Relaxed structures: P-3m1 PtSe2(0001) on Fm-3m Rh(100)

3 cells of PtSe2(0001) on 5 of Rh(100), with [11-20] along [001]; the film is strained by +1.7% and −2.1% in the plane and +0.5% along its normal. The learned potential PET-MAD placed the film on the substrate, for up to three pairs of terminations. DFT then relaxed up to 6 Å on each side of the interface, with the rest of the substrate held and the rest of the film rigid, and the same atoms of each slab alone.

The interface (9 Pt, 35 Rh and 18 Se atoms), relaxed in r2SCAN+rVV10:
62
Lattice="2.6831 2.6831 0 -8.0494 5.3662 0 0 0 40.32" pbc="T T F"
Rh -2.678 2.68 6.899
Rh 0.005 2.68 6.899
Rh -8.044 5.363 6.899
Rh -5.361 5.363 6.899
Rh -2.678 5.363 6.899
Rh -1.34 1.339 8.707
Rh -4.023 4.022 8.707
Rh -1.34 4.022 8.707
Rh -6.706 6.706 8.707
Rh -4.023 6.706 8.707
Rh 0.001 0 10.6
Rh -2.683 2.683 10.6
Rh 0.001 2.683 10.6
Rh -5.366 5.366 10.6
Rh -2.683 5.366 10.6
Rh -1.342 1.342 12.495
Rh 1.342 1.342 12.495
Rh -4.025 4.025 12.495
Rh -1.342 4.025 12.495
Rh -4.025 6.708 12.495
Rh -2.684 2.685 14.383
Rh 0.003 2.682 14.395
Rh 2.681 2.682 14.388
Rh -5.366 5.359 14.39
Rh -2.688 5.369 14.396
Rh -1.367 1.329 16.274
Rh -4.008 4.031 16.271
Rh -1.35 4.015 16.264
Rh -6.703 6.697 16.272
Rh -4.018 6.723 16.276
Rh 0.001 0.017 18.148
Rh 0.005 2.689 18.107
Rh -2.688 5.369 18.114
Rh -2.684 2.673 18.158
Rh -5.356 5.351 18.154
Se -4.096 2.923 20.217
Se -4.949 6.684 20.18
Se -0.494 2.131 20.353
Pt -5.561 4.548 21.535
Pt 1.568 2.72 21.649
Pt -2.013 3.619 21.651
Se -3.534 5.16 22.852
Se -7.053 6.007 22.899
Se 0.06 4.249 22.958
Se -0.561 2.163 25.533
Se -4.138 3.057 25.533
Se -5.032 6.635 25.533
Pt 1.511 2.774 26.842
Pt -2.066 3.669 26.842
Pt -5.644 4.563 26.842
Se 0.006 4.279 28.15
Se -3.572 5.174 28.15
Se -7.149 6.068 28.15
Se -0.645 2.245 30.857
Se -4.223 3.14 30.857
Se -5.117 6.717 30.857
Pt 1.424 2.86 32.148
Pt -2.153 3.755 32.148
Pt -5.731 4.649 32.148
Se -0.084 4.367 33.462
Se -3.662 5.261 33.462
Se -7.239 6.156 33.462

The strained slab of P-3m1 PtSe2(0001) alone (9 Pt and 18 Se atoms), relaxed in r2SCAN+rVV10:
27
Lattice="2.6831 2.6831 0 -8.0494 5.3662 0 0 0 26.88" pbc="T T F"
Se -0.514 2.113 6.821
Se -4.093 3.006 6.821
Se -4.986 6.584 6.822
Pt 1.555 2.727 8.135
Pt -2.023 3.62 8.134
Pt -5.599 4.514 8.135
Se 0.044 4.234 9.427
Se -3.532 5.129 9.428
Se -7.109 6.023 9.427
Se -0.604 2.213 12.131
Se -4.181 3.108 12.131
Se -5.076 6.685 12.131
Pt 1.468 2.825 13.439
Pt -2.11 3.719 13.439
Pt -5.687 4.613 13.439
Se -0.038 4.33 14.748
Se -3.615 5.224 14.748
Se -7.193 6.118 14.748
Se -0.689 2.296 17.455
Se -4.266 3.19 17.455
Se -5.16 6.767 17.455
Pt 1.381 2.91 18.746
Pt -2.197 3.805 18.746
Pt -5.774 4.699 18.746
Se 0.767 0.84 20.059
Se -0.128 4.417 20.059
Se -3.705 5.311 20.059
